Relaxed structures: Pm-3n Nb3Au(111) on Fddd TiSi2(001)

3 cells of Nb3Au(111) on 7 of TiSi2(001), with [11-2] along [1-30]; the film is strained by −0.8% and −1.4% in the plane and +1.7% along its normal. The learned potential PET-MAD placed the film on the substrate, for up to three pairs of terminations. DFT then relaxed up to 6 Å on each side of the interface, with the rest of the substrate held and the rest of the film rigid, and the same atoms of each slab alone.

The interface (24 Au, 72 Nb, 84 Si and 42 Ti atoms), relaxed in r2SCAN+rVV10:
222
Lattice="9.4713 8.2623 0 -11.912 4.1312 0 0 0 38.4" pbc="T T F"
Si -2.375 1.488 7.393
Si -4.78 2.642 7.395
Si -0.024 2.642 7.395
Ti -7.16 4.13 7.37
Ti -2.403 4.13 7.37
Ti 2.353 4.13 7.37
Si -9.531 5.619 7.393
Si -4.774 5.619 7.393
Si -0.018 5.619 7.393
Si 4.739 5.619 7.393
Si -7.179 6.773 7.395
Si -2.423 6.773 7.395
Si 2.334 6.773 7.395
Si 7.09 6.773 7.395
Ti -4.802 8.261 7.37
Ti -0.046 8.261 7.37
Ti 4.711 8.261 7.37
Ti 9.467 8.261 7.37
Si -2.417 9.75 7.393
Si 2.34 9.75 7.393
Si -0.066 10.904 7.395
Si 0.021 1.376 9.501
Si -7.179 2.752 9.5
Si -2.422 2.752 9.5
Si 2.334 2.752 9.5
Ti -9.535 4.131 9.474
Ti -4.778 4.131 9.474
Ti -0.022 4.131 9.474
Ti 4.735 4.131 9.474
Si -7.135 5.507 9.501
Si -2.378 5.507 9.501
Si 2.378 5.507 9.501
Si -4.821 6.883 9.5
Si -0.065 6.883 9.5
Si 4.692 6.883 9.5
Ti -2.421 8.262 9.474
Ti 2.336 8.262 9.474
Ti 7.092 8.262 9.474
Si -4.777 9.638 9.501
Si -0.021 9.638 9.501
Si 4.736 9.638 9.501
Si -2.464 11.014 9.5
Ti -5.957 2.065 11.609
Ti -1.2 2.065 11.609
Si -8.318 3.47 11.606
Si -3.562 3.47 11.606
Si 1.195 3.47 11.606
Si -10.754 4.792 11.606
Si -5.998 4.792 11.606
Si -1.241 4.792 11.606
Si 3.516 4.792 11.606
Ti -8.356 6.197 11.609
Ti -3.599 6.196 11.609
Ti 1.157 6.196 11.609
Ti 5.914 6.197 11.609
Si -5.961 7.601 11.606
Si -1.204 7.601 11.606
Si 3.552 7.601 11.606
Si 8.309 7.601 11.606
Si -3.64 8.923 11.606
Si 1.116 8.923 11.606
Si 5.873 8.923 11.606
Ti -1.242 10.328 11.609
Si -1.232 0.676 13.722
Ti -3.58 2.074 13.745
Ti 1.178 2.058 13.729
Si -1.185 3.475 13.749
Si 3.518 3.463 13.723
Si -8.363 4.807 13.728
Ti -5.96 6.187 13.707
Ti -1.228 6.2 13.734
Ti 3.507 6.203 13.681
Si -3.598 7.628 13.703
Si 1.184 7.592 13.749
Si 5.9 7.619 13.738
Si -6.025 8.948 13.714
Ti -3.61 10.336 13.725
Ti 1.146 10.325 13.73
Si -1.194 11.712 13.732
Si -5.911 3.446 13.752
Si -3.61 4.784 13.754
Si 1.155 4.773 13.75
Si -1.263 8.924 13.761
Si 3.521 8.91 13.751
Si 4.757 5.619 15.73
Si -7.087 7.08 15.697
Ti -7.148 4.156 15.827
Si -9.631 5.345 15.835
Si 0.097 5.523 15.821
Si -2.593 6.939 15.835
Si 7.051 6.89 15.8
Si 2.343 9.521 15.813
Ti -2.446 12.379 15.847
Si -2.379 1.46 15.866
Si -0.019 2.743 15.858
Ti -2.373 4.217 15.933
Si -4.729 5.546 15.908
Si 2.34 6.811 15.912
Ti -0.072 8.166 15.922
Ti -4.814 8.286 15.869
Si -2.381 9.675 15.893
Si -0.041 10.925 15.922
Si -4.763 2.735 15.95
Ti 2.366 4.074 15.982
Ti 4.736 8.248 16.016
Si -8.112 6.063 17.474
Si -7.106 2.629 17.744
Si -1.521 6.154 17.745
Si 0.207 1.358 17.917
Ti 4.627 4.406 17.871
Si -5.486 6.651 17.938
Ti 7.265 8.27 17.861
Si -4.695 9.857 17.887
Si -2.299 2.641 18.047
Ti -0.105 4.187 17.976
Ti 2.557 8.18 18.037
Si 0.195 9.541 18.002
Si -2.352 11.084 18.048
Ti -5.067 4.163 18.104
Ti -2.44 8.444 18.143
Ti -9.396 3.984 18.228
Si 1.973 5.695 18.163
Si 4.759 9.715 18.497
Si 2.213 3.293 18.887
Si 5.279 6.939 18.92
Si -3.347 6.305 19.378
Nb 0.008 7.388 19.497
Nb -7.347 6.207 19.854
Nb -5.212 8.302 19.884
Nb -0.356 2.578 20.019
Nb 1.936 9.928 20.007
Nb -3.396 3.647 20.145
Nb -1 10.32 20.084
Nb 3.699 5.201 20.199
Nb 6.723 8.904 20.204
Au -3.704 10.598 20.45
Au 0.949 5.009 20.711
Au -6.108 3.885 20.826
Nb 0.178 0.565 21.293
Nb -2.281 8.021 21.258
Nb 2.448 2.544 21.443
Nb -1.747 5.156 21.413
Nb 2.499 7.541 21.389
Nb 4.682 9.585 21.406
Nb -8.907 3.734 21.499
Nb -4.688 6.173 21.556
Nb 5.427 6.523 21.552
Au -6.9 7.839 22.237
Au 0.254 9.141 22.235
Au -2.064 2.379 22.354
Nb -4.25 8.968 22.835
Nb -0.124 6.429 22.911
Nb -2.029 10.922 22.891
Nb 0.508 3.375 23.035
Nb -7.334 5.11 23.043
Nb 2.757 5.451 22.97
Nb 7.036 7.833 22.951
Nb 2.815 10.245 23.013
Nb -4.308 4.09 23.058
Au -10.118 5.073 23.743
Au -2.902 6.531 23.741
Au 4.212 7.839 23.745
Nb -0.912 0.942 24.535
Nb -3.91 1.985 24.504
Nb 3.22 3.389 24.49
Nb -1.521 4.13 24.511
Nb 5.632 5.418 24.49
Nb -5.682 6.487 24.486
Nb 1.441 7.819 24.503
Nb -1.535 8.891 24.503
Nb 0.79 10.952 24.467
Au -6.086 3.717 25.271
Au 1.042 5.094 25.271
Au -3.743 10.603 25.271
Nb 0.66 2.362 25.994
Nb -3.519 4.741 25.996
Nb -8.255 5.439 25.988
Nb 3.609 6.118 25.996
Nb -1.127 6.816 25.988
Nb -4.124 7.87 25.994
Nb 6.001 8.193 25.988
Nb 3.004 9.247 25.994
Nb -1.175 11.626 25.996
Au -2.112 2.346 26.799
Au -6.896 7.855 26.799
Au 0.231 9.232 26.799
Nb -4.89 2.391 27.596
Nb -7.832 3.368 27.597
Nb 2.238 3.768 27.596
Nb -0.704 4.745 27.597
Nb -5.53 5.428 27.586
Nb 6.423 6.122 27.597
Nb 1.598 6.805 27.586
Nb 8.726 8.182 27.586
Nb -2.546 9.276 27.596
Au -10.047 5.107 28.138
Au -2.919 6.484 28.138
Au 4.208 7.861 28.138
Nb -0.244 2.598 29.045
Nb -3.263 3.854 29.042
Nb 3.865 5.231 29.042
Nb -5.029 8.106 29.045
Nb 2.099 9.483 29.045
Nb -0.919 10.74 29.042
Nb -7.6 6.12 29.051
Nb -0.472 7.497 29.051
Nb 6.656 8.874 29.051
Au -6.08 3.733 29.889
Au 1.047 5.11 29.889
Au -3.737 10.618 29.889
Nb 0.196 0.518 30.425
Nb 2.282 2.666 30.422
Nb -8.81 3.909 30.428
Nb -1.682 5.286 30.428
Nb -4.588 6.027 30.425
Nb 5.446 6.663 30.428
Nb 2.54 7.404 30.425
Nb -2.502 8.174 30.422
Nb 4.626 9.551 30.422
Au -2.116 2.373 31.106
Au -6.9 7.881 31.106
Au 0.228 9.258 31.106

The strained slab of Pm-3n Nb3Au(111) alone (24 Au and 72 Nb atoms), relaxed in r2SCAN+rVV10:
96
Lattice="9.4713 8.2623 0 -11.912 4.1312 0 0 0 24" pbc="T T F"
Nb -0.669 2.934 6.525
Nb -3.503 3.514 6.521
Nb 3.625 4.891 6.521
Nb -7.364 6.272 6.524
Nb -0.237 7.649 6.524
Nb -5.452 8.443 6.525
Nb 6.891 9.026 6.524
Nb 1.675 9.819 6.525
Nb -1.159 10.399 6.521
Au -6.219 3.787 6.951
Au 0.909 5.164 6.951
Au -3.875 10.673 6.951
Nb -0.085 0.753 7.797
Nb 2.361 2.733 7.787
Nb -9.05 3.735 7.797
Nb -1.922 5.113 7.797
Nb -4.87 6.261 7.798
Nb 5.206 6.49 7.797
Nb 2.258 7.638 7.798
Nb -2.423 8.241 7.787
Nb 4.705 9.618 7.787
Au -2.258 2.406 8.792
Au -7.042 7.914 8.792
Au 0.086 9.291 8.792
Nb 0.329 3.478 9.274
Nb -4.475 4.128 9.276
Nb -7.402 5.136 9.27
Nb 2.653 5.506 9.276
Nb -0.274 6.513 9.271
Nb 6.854 7.89 9.271
Nb -4.456 8.986 9.274
Nb 2.672 10.363 9.274
Nb -2.131 11.014 9.276
Au -10.197 5.173 10.091
Au -3.07 6.55 10.091
Au 4.059 7.927 10.091
Nb -1.04 0.999 10.894
Nb -4.072 2.072 10.896
Nb 3.055 3.449 10.896
Nb -1.646 4.172 10.888
Nb 5.482 5.549 10.888
Nb -5.824 6.507 10.894
Nb 1.303 7.884 10.894
Nb -1.729 8.957 10.896
Nb 0.697 11.057 10.888
Au -6.225 3.789 11.634
Au 0.902 5.166 11.634
Au -3.882 10.674 11.634
Nb 0.521 2.433 12.357
Nb -3.658 4.812 12.358
Nb -8.394 5.511 12.35
Nb 3.47 6.189 12.358
Nb -1.266 6.888 12.35
Nb -4.263 7.941 12.357
Nb 5.861 8.265 12.35
Nb 2.865 9.319 12.357
Nb -1.315 11.698 12.358
Au -2.251 2.418 13.162
Au -7.036 7.926 13.162
Au 0.092 9.303 13.162
Nb -5.669 5.5 13.949
Nb 1.459 6.877 13.949
Nb 8.587 8.254 13.949
Nb -5.029 2.463 13.958
Nb -7.971 3.44 13.96
Nb 2.099 3.84 13.958
Nb -0.844 4.817 13.96
Nb 6.284 6.194 13.96
Nb -2.685 9.348 13.958
Au -10.186 5.179 14.5
Au -3.058 6.556 14.5
Au 4.069 7.933 14.5
Nb -0.383 2.67 15.408
Nb -3.402 3.926 15.404
Nb 3.726 5.303 15.404
Nb -7.739 6.192 15.414
Nb -0.611 7.569 15.414
Nb -5.168 8.178 15.408
Nb 6.516 8.946 15.414
Nb 1.96 9.555 15.408
Nb -1.058 10.811 15.404
Au -6.22 3.805 16.252
Au 0.908 5.182 16.252
Au -3.876 10.69 16.252
Nb 0.057 0.59 16.788
Nb 2.143 2.737 16.785
Nb -8.949 3.98 16.791
Nb -1.821 5.357 16.791
Nb -4.727 6.098 16.788
Nb 5.307 6.734 16.791
Nb 2.4 7.475 16.788
Nb -2.641 8.246 16.785
Nb 4.487 9.623 16.785
Au -2.255 2.444 17.468
Au -7.039 7.953 17.468
Au 0.088 9.33 17.468

The interface (24 Au, 72 Nb, 84 Si and 42 Ti atoms), relaxed in r2SCAN+rVV10:
222
Lattice="9.4713 8.2623 0 -11.912 4.1312 0 0 0 38.4" pbc="T T F"
Si -2.375 1.488 7.591
Si -4.78 2.642 7.593
Si -0.024 2.642 7.593
Ti -7.16 4.13 7.569
Ti -2.403 4.13 7.569
Ti 2.353 4.13 7.569
Si -9.531 5.619 7.591
Si -4.774 5.619 7.591
Si -0.018 5.619 7.591
Si 4.739 5.619 7.591
Si -7.179 6.773 7.593
Si -2.423 6.773 7.593
Si 2.334 6.773 7.593
Si 7.09 6.773 7.593
Ti -4.802 8.261 7.569
Ti -0.046 8.261 7.569
Ti 4.711 8.261 7.569
Ti 9.467 8.261 7.569
Si -2.417 9.75 7.591
Si 2.34 9.75 7.591
Si -0.066 10.904 7.593
Si 0.021 1.376 9.699
Si -7.179 2.752 9.698
Si -2.422 2.752 9.698
Si 2.334 2.752 9.698
Ti -9.535 4.131 9.672
Ti -4.778 4.131 9.672
Ti -0.022 4.131 9.672
Ti 4.735 4.131 9.672
Si -7.135 5.507 9.699
Si -2.378 5.507 9.699
Si 2.378 5.507 9.699
Si -4.821 6.883 9.698
Si -0.065 6.883 9.698
Si 4.692 6.883 9.698
Ti -2.421 8.262 9.672
Ti 2.336 8.262 9.672
Ti 7.092 8.262 9.672
Si -4.777 9.638 9.699
Si -0.021 9.638 9.699
Si 4.736 9.638 9.699
Si -2.464 11.014 9.698
Ti -5.957 2.065 11.807
Ti -1.2 2.065 11.807
Si -8.318 3.47 11.804
Si -3.562 3.47 11.804
Si 1.195 3.47 11.804
Si -10.754 4.792 11.804
Si -5.998 4.792 11.804
Si -1.241 4.792 11.804
Si 3.516 4.792 11.804
Ti -8.356 6.197 11.807
Ti -3.599 6.196 11.807
Ti 1.157 6.196 11.807
Ti 5.914 6.197 11.807
Si -5.961 7.601 11.804
Si -1.204 7.601 11.804
Si 3.552 7.601 11.804
Si 8.309 7.601 11.804
Si -3.64 8.923 11.804
Si 1.116 8.923 11.804
Si 5.873 8.923 11.804
Ti -1.242 10.328 11.807
Si -1.231 0.675 13.907
Ti -3.593 2.061 13.908
Ti 1.174 2.07 13.916
Si -5.933 3.466 13.948
Si -1.202 3.473 13.943
Si 3.574 3.461 13.934
Si 1.116 4.8 13.919
Ti -5.972 6.198 13.941
Ti -1.226 6.206 13.931
Ti 3.535 6.191 13.923
Si -3.573 7.591 13.922
Si 1.174 7.589 13.938
Si 5.949 7.584 13.911
Si -6.026 8.932 13.931
Si -1.266 8.925 13.932
Si 3.497 8.925 13.906
Ti -3.605 10.321 13.908
Ti 1.131 10.328 13.937
Si -1.199 11.73 13.928
Si -8.387 4.807 13.951
Si -3.624 4.786 13.964
Ti -0.016 0.009 16.008
Si -2.386 1.378 16.014
Si -0.047 2.708 16.032
Si -0.01 5.553 16.038
Si 7.062 6.809 16.014
Ti 4.705 8.214 16.004
Ti -4.779 8.254 16.036
Si 2.38 9.59 16.036
Si -4.799 2.67 16.092
Ti -7.169 4.126 16.086
Ti 2.346 4.134 16.05
Si -4.766 5.54 16.096
Si 4.757 5.516 16.109
Si -9.542 5.587 16.104
Si 2.328 6.831 16.065
Si -7.196 6.931 16.07
Si -2.44 6.906 16.098
Ti -0.031 8.325 16.081
Si -2.404 9.663 16.063
Si -0.1 11.04 16.082
Ti -2.41 4.094 16.16
Si -7.246 2.564 18.124
Ti -4.585 4.054 18.149
Ti -0.1 4.142 18.075
Si -0.215 6.978 18.127
Ti 7.15 8.223 18.055
Si -2.13 11.04 18.104
Si -0.027 1.336 18.172
Ti -9.339 4.194 18.242
Si 2.632 5.479 18.204
Si -7.125 5.676 18.181
Si -2.369 5.66 18.218
Ti 2.299 8.136 18.208
Si 4.683 9.543 18.164
Si -4.999 9.586 18.209
Si 2.263 2.867 18.272
Si -4.856 6.859 18.291
Si 4.854 6.941 18.252
Ti -2.506 8.366 18.275
Ti -7.143 8.248 18.362
Si -2.268 2.488 18.602
Si -0.05 9.677 18.707
Au 0.932 5.759 19.945
Au -6.433 4.164 20.044
Au -3.778 10.887 19.967
Nb 0.535 2.59 20.337
Nb -3.698 5.53 20.388
Nb -8.562 6.098 20.411
Nb 5.726 8.833 20.431
Nb 2.964 9.617 20.369
Nb -10.765 3.87 20.491
Nb 3.639 6.631 20.483
Nb -1.423 7.303 20.503
Nb -4.502 8.203 20.575
Au -2.307 2.931 21.116
Au 0.1 9.684 21.212
Au 4.753 4.213 21.277
Nb -0.876 0.4 21.964
Nb -5.061 2.799 22.006
Nb 1.992 4.218 22.022
Nb -0.924 5.275 21.957
Nb -8.185 3.909 22.102
Nb -5.714 5.93 22.083
Nb 6.216 6.643 22.05
Nb 1.555 7.379 22.062
Nb -2.687 9.574 22.097
Au 1.626 1.516 22.771
Au -3.115 6.89 22.823
Au 4.067 8.352 22.773
Nb -2.829 1.163 23.468
Nb -0.586 3.205 23.459
Nb -3.499 4.175 23.518
Nb 3.633 5.589 23.517
Nb -7.691 6.618 23.525
Nb -0.506 8.005 23.516
Nb -5.303 8.675 23.49
Nb 1.84 10.051 23.496
Nb -1.135 11.097 23.462
Au -6.28 4.194 24.285
Au 0.847 5.596 24.268
Au -3.908 11.102 24.266
Nb -0.104 1.13 25.03
Nb -4.848 1.792 25.031
Nb 2.255 3.177 25.034
Nb -1.92 5.579 25.038
Nb 5.214 6.977 25.035
Nb 2.248 8.018 25.041
Nb -2.514 8.674 25.043
Nb -9.079 4.223 25.055
Nb -4.897 6.637 25.075
Au -2.298 2.838 25.808
Au 4.83 4.215 25.808
Au 0.046 9.723 25.808
Nb -6.864 2.48 26.528
Nb 0.264 3.857 26.528
Nb -4.46 4.559 26.522
Nb -7.469 5.619 26.529
Nb 2.668 5.936 26.522
Nb -0.341 6.996 26.529
Nb 6.787 8.373 26.529
Nb -4.52 9.365 26.528
Nb -2.117 11.445 26.522
Au 1.676 1.467 27.331
Au -3.108 6.975 27.331
Au 4.02 8.352 27.331
Nb -1.098 1.52 28.143
Nb -4.039 2.48 28.144
Nb -8.877 3.171 28.137
Nb 3.089 3.857 28.144
Nb -1.749 4.548 28.137
Nb 5.378 5.925 28.137
Nb -5.882 7.028 28.143
Nb 1.246 8.405 28.143
Nb -1.695 9.365 28.144
Au -6.258 4.225 28.639
Au 0.869 5.602 28.639
Au 7.997 6.98 28.639
Nb 0.573 2.917 29.638
Nb -10.911 3.934 29.644
Nb -3.784 5.311 29.644
Nb -8.439 5.838 29.637
Nb 3.344 6.688 29.644
Nb -1.311 7.215 29.637
Nb -4.212 8.425 29.638
Nb 5.817 8.592 29.637
Nb 2.916 9.802 29.638
Au -2.292 2.854 30.468
Au 4.836 4.232 30.468
Au 0.052 9.74 30.468
Nb -1.091 0.378 30.899
Nb -5.033 3.073 30.909
Nb -7.877 3.756 30.909
Nb 2.095 4.45 30.909
Nb -0.749 5.133 30.909
Nb -5.875 5.886 30.899
Nb 6.379 6.51 30.909
Nb 1.253 7.263 30.899
Nb -2.689 9.958 30.909

The strained slab of Pm-3n Nb3Au(111) alone (24 Au and 72 Nb atoms), relaxed in r2SCAN+rVV10:
96
Lattice="9.4713 8.2623 0 -11.912 4.1312 0 0 0 24" pbc="T T F"
Au -6.265 4.156 6.512
Au 0.863 5.533 6.512
Au -3.921 11.041 6.511
Nb 0.442 2.572 7.207
Nb -10.613 3.873 7.217
Nb -3.485 5.251 7.216
Nb -8.603 6.027 7.21
Nb 3.643 6.627 7.216
Nb -1.475 7.405 7.21
Nb -4.342 8.08 7.207
Nb 5.653 8.782 7.21
Nb 2.787 9.457 7.206
Au -2.284 2.788 7.724
Au -7.068 8.294 7.724
Au 0.061 9.672 7.724
Nb -0.806 0.407 8.565
Nb -5.077 2.692 8.574
Nb -8.11 3.882 8.573
Nb 2.05 4.068 8.574
Nb -0.982 5.26 8.573
Nb -5.59 5.915 8.566
Nb 6.145 6.636 8.572
Nb 1.538 7.292 8.566
Nb -2.733 9.577 8.573
Au -10.23 5.538 9.482
Au -3.103 6.916 9.482
Au 4.026 8.293 9.482
Nb -2.858 1.101 10.027
Nb -0.539 3.128 10.024
Nb -3.463 4.137 10.021
Nb 3.665 5.514 10.021
Nb -7.642 6.609 10.027
Nb -0.514 7.986 10.027
Nb -5.324 8.636 10.025
Nb 1.805 10.013 10.025
Nb -1.119 11.021 10.021
Au -6.259 4.168 10.828
Au 0.869 5.545 10.828
Au -3.915 11.054 10.827
Nb -0.115 1.074 11.634
Nb -4.842 1.773 11.624
Nb 2.285 3.15 11.624
Nb -9.027 4.15 11.63
Nb -1.899 5.528 11.63
Nb -4.9 6.582 11.633
Nb 5.229 6.904 11.63
Nb 2.228 7.958 11.633
Nb -2.499 8.659 11.624
Au -2.287 2.79 12.372
Au -7.071 8.298 12.372
Au 0.057 9.675 12.372
Nb -6.853 2.432 13.093
Nb 0.275 3.809 13.093
Nb -4.449 4.512 13.086
Nb -7.457 5.572 13.094
Nb 2.679 5.889 13.086
Nb -0.329 6.949 13.094
Nb 6.798 8.326 13.094
Nb -4.509 9.318 13.093
Nb -2.106 11.397 13.086
Au -10.225 5.551 13.896
Au -3.097 6.928 13.896
Au 4.031 8.305 13.896
Nb -1.087 1.473 14.707
Nb -4.028 2.432 14.709
Nb -8.866 3.123 14.702
Nb 3.1 3.809 14.709
Nb -1.738 4.5 14.702
Nb 5.39 5.877 14.702
Nb -5.871 6.981 14.707
Nb 1.257 8.358 14.707
Nb -1.684 9.317 14.709
Au -6.247 4.178 15.204
Au 0.881 5.555 15.204
Au -3.904 11.063 15.204
Nb 0.584 2.869 16.203
Nb -10.9 3.886 16.209
Nb -3.772 5.263 16.209
Nb -8.428 5.791 16.202
Nb 3.355 6.641 16.209
Nb -1.3 7.168 16.202
Nb -4.2 8.377 16.203
Nb 5.828 8.545 16.202
Nb 2.927 9.755 16.203
Au -2.28 2.807 17.033
Au -7.065 8.315 17.033
Au 0.063 9.692 17.033
Nb -5.022 3.025 17.474
Nb -7.866 3.708 17.474
Nb 2.106 4.402 17.474
Nb -0.738 5.085 17.474
Nb -5.864 5.839 17.464
Nb 6.39 6.462 17.474
Nb 1.264 7.216 17.464
Nb 8.392 8.593 17.464
Nb -2.678 9.911 17.474
